Relaxed structures: TiN(001) on Ta2C(01−12) (anti-CdI2 structure)

The metal film is strained to fit the substrate, and the learned potential PET-MAD placed it. DFT then relaxed the substrate's upper half and the film's two nearest planes, with the rest of the film rigid.

The substrate's slab alone (15 C and 30 Ta atoms), relaxed in r2SCAN+rVV10:
45
Lattice="3.1028 7.2948 0 -9.3085 0 0 0 0 27.3416" pbc="T T F"
Ta -4.653 5.422 5.5
Ta -1.55 5.422 5.5
Ta 1.553 5.422 5.5
C -6.204 3.929 5.597
C -3.102 3.929 5.597
C 0.001 3.929 5.597
Ta -7.756 2.494 6.101
Ta -4.653 2.494 6.101
Ta -1.55 2.494 6.101
Ta -6.205 0.162 7.158
Ta -3.102 0.162 7.158
Ta 0.001 0.162 7.158
C -4.653 5.945 7.527
C -1.551 5.945 7.527
C 1.552 5.945 7.527
Ta -6.205 4.449 7.847
Ta -3.102 4.449 7.847
Ta 0.001 4.449 7.847
Ta -7.757 2.131 8.99
Ta -4.654 2.131 8.99
Ta -1.551 2.131 8.99
C -6.206 0.624 9.308
C -3.103 0.624 9.308
C 0 0.624 9.308
Ta -4.654 6.418 9.619
Ta -1.551 6.418 9.619
Ta 1.551 6.418 9.619
Ta -6.207 4.099 10.765
Ta -3.104 4.099 10.765
Ta -0.001 4.099 10.765
C -7.758 2.603 11.085
C -4.655 2.603 11.085
C -1.552 2.603 11.085
Ta -6.206 1.091 11.456
Ta -3.103 1.091 11.456
Ta 0 1.091 11.456
Ta -4.655 6.052 12.511
Ta -1.552 6.052 12.511
Ta 1.551 6.052 12.511
C -6.207 4.618 13.012
C -3.104 4.618 13.012
C -0.001 4.618 13.012
Ta -7.758 3.126 13.11
Ta -4.655 3.126 13.11
Ta -1.552 3.126 13.11

The strained film alone (32 N and 32 Ti atoms), relaxed in r2SCAN+rVV10:
64
Lattice="3.1028 7.2948 0 -9.3085 0 0 0 0 27.3416" pbc="T T F"
N -1.069 0.206 15.189
N -7.662 1.118 15.189
N -4.947 2.03 15.189
N -2.232 2.942 15.189
N 0.483 3.853 15.189
N -6.111 4.765 15.189
N -3.396 5.677 15.189
N -0.681 6.589 15.189
Ti -5.722 0.206 15.364
Ti -3.007 1.118 15.364
Ti -0.293 2.03 15.364
Ti -6.886 2.942 15.364
Ti -4.171 3.853 15.364
Ti -1.456 4.765 15.364
Ti 1.259 5.677 15.364
Ti -5.335 6.589 15.364
N -5.722 0.206 17.386
Ti -1.068 0.206 17.39
Ti -7.662 1.118 17.39
N -3.007 1.118 17.386
Ti -4.947 2.03 17.39
N -0.293 2.03 17.386
N -6.886 2.942 17.386
Ti -2.232 2.942 17.39
N -4.171 3.853 17.386
Ti 0.483 3.853 17.39
Ti -6.11 4.765 17.39
N -1.456 4.765 17.386
Ti -3.395 5.677 17.39
N 1.259 5.677 17.386
N -5.335 6.589 17.386
Ti -0.68 6.589 17.39
Ti -5.723 0.207 19.539
N -1.069 0.207 19.539
N -7.662 1.118 19.539
Ti -3.008 1.118 19.539
N -4.947 2.03 19.539
Ti -0.293 2.03 19.539
Ti -6.887 2.942 19.539
N -2.232 2.942 19.539
Ti -4.172 3.854 19.539
N 0.482 3.854 19.539
N -6.111 4.766 19.539
Ti -1.457 4.766 19.539
N -3.396 5.678 19.539
Ti 1.258 5.678 19.539
Ti -5.335 6.59 19.539
N -0.681 6.59 19.539
N -5.723 0.207 21.651
Ti -1.069 0.207 21.651
Ti -7.662 1.118 21.651
N -3.008 1.118 21.651
Ti -4.947 2.03 21.651
N -0.293 2.03 21.651
N -6.887 2.942 21.651
Ti -2.233 2.942 21.651
N -4.172 3.854 21.651
Ti 0.482 3.854 21.651
Ti -6.111 4.766 21.651
N -1.457 4.766 21.651
Ti -3.396 5.678 21.651
N 1.258 5.678 21.651
N -5.335 6.59 21.651
Ti -0.681 6.59 21.651
